Relaxed structures: amorphous Al50Si50 oxynitride with 30% N

A learned potential made each cell by melting and quenching, and DFT then relaxed it at 0 K.

A cell of the glass, with its volume free (Al20N18O43Si20), relaxed in r2SCAN+rVV10:
101
Lattice="10.5688 0 0 0 10.5688 0 0 0 10.5688" pbc="T T T"
O 2.817 6.11 0.227
Si 4.085 7.161 0.242
Si 1.502 2.495 0.313
O 9.369 7.527 0.254
N 8.046 4.439 0.37
O 2.623 3.691 0.557
O 0.133 9.923 0.611
O 0.211 5.265 0.712
O 5.078 5.828 0.776
Al 7.233 0.76 1.159
Al 4.603 10.023 1.201
Si 10.199 6.653 1.326
N 3.922 8.329 1.474
N 0.577 2.017 1.618
Si 10.36 0.476 1.728
Al 3.588 4.851 1.662
O 6.308 9.874 1.748
O 8.806 0.758 1.881
O 6.247 2.074 1.884
O 0.71 7.646 1.902
Al 8.172 4.477 2.219
O 9.038 6.118 2.39
O 4.403 0.463 2.797
O 1.19 4.326 2.921
Si 5.11 2.033 3.01
Si 0.234 3.009 2.987
O 4.144 3.434 3.027
O 9.288 3.45 2.994
N 3.084 6.087 3.022
Si 3.473 7.767 3.054
O 0.437 10.396 3.158
O 6.836 4.639 3.263
Al 0.664 8.536 3.404
Al 5.644 9.706 3.448
Si 1.665 5.58 3.839
O 2.336 8.607 3.804
O 9.377 8.575 3.774
Al 9.224 6.808 4.003
O 4.821 8.195 4.023
O 0.431 6.624 4.165
N 0.685 2.165 4.392
O 5.662 1.873 4.534
O 6.902 9.693 4.541
Si 0.133 0.605 4.682
O 9.083 0.44 4.802
Al 3.984 4.304 4.821
Si 6.792 5.106 4.819
Si 8.44 9.517 4.84
N 7.775 6.541 4.988
N 5.21 5.551 5.17
N 2.178 4.819 5.3
Al 1.104 3.293 5.728
Al 4.979 7.244 5.679
O 3.839 0.478 5.83
O 7.46 4.04 5.859
Si 4.935 1.677 5.998
N 0.718 10.293 5.996
N 4.043 3.115 6.241
N 8.696 8.746 6.321
Si 7.947 7.249 6.519
Al 2.287 0.368 6.595
O 10.266 3.808 6.629
Al 2.316 6.053 6.711
N 3.501 7.474 6.7
O 0.754 6.855 6.783
Al 8.633 4.426 7.05
O 6.306 7.56 7.043
N 1.636 2.182 7.238
Al 9.939 9.758 7.191
O 5.925 1.436 7.263
O 8.569 6.141 7.516
Si 3.047 3.154 7.592
O 9.066 0.564 8.009
Al 10.505 2.699 8.064
O 2.593 4.692 8.143
Si 3.25 8.268 8.146
O 2.893 9.953 8.086
Si 0.473 7.262 8.298
O 6.674 9.589 8.527
N 8.911 3.477 8.673
Si 6.14 8.046 8.691
N 10.246 8.695 8.662
O 3.803 2.23 8.753
Al 5.597 2.216 8.8
O 1.991 7.577 8.902
Si 7.791 0.153 8.973
O 0.238 5.801 9.026
N 6.111 3.895 9.235
Al 3.223 0.618 9.336
N 4.518 7.956 9.298
O 6.889 6.966 9.601
Si 7.591 3.225 9.728
O 0.667 3.385 9.691
N 7.143 1.504 9.857
Al 9.686 4.681 9.944
Al 1.746 5.052 9.879
O 1.827 1.137 10.129
Al 6.451 5.388 10.238
Si 9.73 8.998 10.231
O 4.553 0.311 10.321
O 8.365 9.887 10.269

A cell of the glass, with its volume free (Al20N18O41Si19), relaxed in r2SCAN+rVV10:
98
Lattice="10.3576 0 0 0 10.3576 0 0 0 10.3576" pbc="T T T"
Al 10.202 2.588 0.434
Si 2.638 4.506 0.415
O 4.057 8.65 0.399
O 1.106 3.803 0.514
N 3.944 3.459 0.609
Al 8.819 6.164 0.613
N 7.37 7.482 0.876
Si 7.852 9.143 0.94
O 9.522 9.087 0.87
Si 3.561 10.069 1.028
Si 0.39 10.179 1.178
O 1.967 9.749 1.365
N 6.71 2.289 1.586
Si 8.057 3.373 1.56
O 7.591 4.947 1.551
Al 5.306 3.586 1.81
O 2.414 5.441 1.806
O 4.6 0.134 2.201
N 9.575 3.063 2.225
Al 0.656 4.453 2.17
O 5.201 5.351 2.171
O 9.875 5.781 2.181
Al 6.58 6.507 2.354
O 7.567 9.682 2.524
O 10.292 0.441 2.591
Al 6.242 0.629 2.556
Al 3.723 6.068 2.911
O 1.548 3.11 2.993
O 4.785 2.919 3.345
Al 0.152 1.959 3.367
O 4.92 7.365 3.45
O 7.799 7.046 3.558
Al 3.085 3.078 3.713
O 10.149 7.886 3.775
Al 8.5 8.687 3.827
Al 9.28 6.009 3.85
O 3.256 4.796 4.231
O 1.823 9.729 4.204
O 6.393 0.795 4.38
N 2.553 7.231 4.383
O 3.294 1.57 4.583
O 8.374 4.627 4.58
Si 1.168 8.303 4.553
O 0.594 5.511 4.694
Si 4.19 7.907 4.839
Al 5.192 2.054 4.883
N 0.719 1.621 5.073
Si 2.078 0.651 5.187
Si 2.225 5.683 5.157
O 4.417 9.39 5.317
O 6.297 3.319 5.521
N 8.483 9.35 5.49
Si 7.488 0.353 5.716
N 8.434 1.833 5.716
Si 7.954 3.522 5.707
O 4.381 6.888 6.085
O 0.762 8.264 6.142
Si 10.044 2.063 6.289
O 9.807 3.673 6.416
Al 0.191 5.212 6.482
O 4.714 1.819 6.586
O 2.46 0.093 6.666
N 2.019 5.083 6.722
Al 4.633 0.017 6.834
O 6.748 6.386 6.92
Al 9.197 8.318 6.951
N 6.48 10.356 7.034
N 9.354 6.409 7.063
Al 5.703 3.174 7.321
O 7.592 4.03 7.348
Si 5.188 6.282 7.366
N 4.69 4.68 7.54
Al 1.559 9.171 7.489
O 0.331 1.658 7.714
Si 7.978 5.634 7.672
Si 3.07 4.502 7.985
O 10.24 9.511 8.059
O 7.855 8.462 8.405
O 4.328 9.711 8.373
O 3.048 2.899 8.513
Si 7.245 10.025 8.507
N 8.31 0.984 8.64
Si 9.924 0.649 8.743
N 2.283 8.11 8.712
N 5.1 7.184 8.805
O 5.664 2.354 9.1
Si 3.916 8.365 9.132
O 7.75 5.82 9.287
Al 1.379 6.723 9.347
N 2.563 5.367 9.363
Al 6.791 7.341 9.446
Si 4.052 2.332 9.686
Al 7.195 1.709 10.002
O 10.236 6.463 10.038
N 0.284 0.939 10.258
O 3.572 0.923 10.287
O 8.518 3.056 10.306
N 6.872 10.124 10.286

A cell of the glass, with its volume free (Al19N19O42Si21), relaxed in r2SCAN+rVV10:
101
Lattice="10.508 0 0 0 10.508 0 0 0 10.508" pbc="T T T"
Al 6.772 8.457 0.037
Al 6.971 5.19 0.316
O 0.912 7.966 0.354
O 4.94 8.13 0.428
N 5.243 5.165 0.534
O 8.792 8.478 0.514
O 4.207 1.534 0.663
Si 9.996 2.11 0.702
O 10.006 3.824 0.783
O 2.913 6.31 0.846
O 8.389 1.957 1.212
Al 5.551 0.669 1.444
Al 2.485 1.64 1.436
O 2.718 3.524 1.511
Si 1.598 7.023 1.508
O 0.715 1.999 1.693
Al 4.004 4.79 1.772
Al 1.047 3.943 1.916
O 6.842 8.102 1.872
O 2.267 0.018 2.07
O 7.639 4.451 2.109
O 0.892 5.69 2.144
Si 5.157 8.275 2.106
Si 8.486 8.206 2.194
O 5.034 9.843 2.447
N 6.076 2.133 2.456
Si 7.596 2.761 2.452
N 9.043 6.701 2.552
N 1.464 7.936 2.932
N 4.437 7.086 3.008
O 8.884 9.432 3.113
Si 1.739 9.589 3.239
Si 8.12 5.562 3.375
N 4.663 4.451 3.49
O 0.856 3.576 3.564
Si 5.069 2.809 3.732
O 3.848 1.72 3.811
Al 0.093 6.523 3.802
N 8.482 2.549 3.862
Si 5.158 5.977 4.187
O 0.61 10.252 4.246
Si 10.036 3.224 4.321
Al 3.016 7.431 4.255
O 3.045 9.27 4.254
N 6.874 6.18 4.356
N 9.36 4.924 4.465
Al 3.931 0.229 4.748
Al 9.571 9.28 4.794
O 1.653 6.303 4.857
O 9.642 7.524 5.026
O 6.012 2.719 5.086
O 10.487 2.157 5.422
Si 7.598 2.448 5.372
O 5.453 10.309 5.396
N 4.234 6.639 5.503
O 7.83 9.035 5.591
Al 7.697 7.262 5.69
Al 0.943 0.798 5.907
O 7.768 0.959 5.982
O 2.723 0.474 6.065
Si 9.136 4.868 6.228
Si 6.822 10.178 6.176
Si 1.585 5.83 6.456
O 10.478 9.755 6.481
N 8.174 3.511 6.558
N 0.216 4.871 6.672
O 8.338 6.126 6.959
Si 4.613 7.277 7.021
O 6.29 7.301 7.011
N 2.666 4.618 7.128
O 1.377 7.364 7.185
O 3.974 8.715 7.231
O 1.129 1.76 7.535
Al 1.14 3.547 7.527
Si 0.6 8.716 7.598
Al 3.247 10.189 7.568
O 5.827 4.523 7.777
O 6.585 9.889 7.767
Al 7.213 3.375 8.139
Si 4.111 4.69 8.059
Al 6.93 6.057 8.156
O 1.62 9.806 8.387
N 4.259 6.361 8.474
N 4.319 0.693 8.623
O 9.927 8.424 8.683
Si 5.977 0.439 8.858
N 6.898 1.831 8.921
Al 0.871 0.888 9.014
O 3.876 3.405 9.095
O 0.321 3.78 9.056
N 8.007 4.475 9.43
Si 3.714 1.895 9.624
Si 9.671 4.584 9.786
O 7.041 6.883 9.76
N 9.836 1.046 9.936
O 2.14 1.568 10.044
O 9.92 6.152 10.028
Al 8.015 1.026 10.093
Si 9.999 7.739 10.142
Al 4.352 6.557 10.28
N 6.583 10.327 10.458
